Relaxed crystal structures

Sc2BiO (P4/nmm), relaxed in r2SCAN:
{"group": "P4/nmm", "origin": 2, "cell": {"a": 4.118, "c": 9.506}, "sites": [["O", "2a", 0.75, 0.25, 0], ["Sc", "2c", 0.25, 0.25, 0.0802], ["Sc", "2b", 0.75, 0.25, 0.5], ["Bi", "2c", 0.25, 0.25, 0.7227]]}

TmTaB4 (Pbam), relaxed in r2SCAN:
{"group": "Pbam", "cell": {"a": 6.121, "b": 11.83, "c": 3.543}, "sites": [["Tm", "4g", 0.1262, 0.1508, 0], ["Ta", "4g", 0.1349, 0.4129, 0], ["B", "4h", 0.2965, 0.3118, 0.5], ["B", "4h", 0.3692, 0.4689, 0.5], ["B", "4h", 0.3822, 0.0492, 0.5], ["B", "4h", 0.4783, 0.1949, 0.5]]}
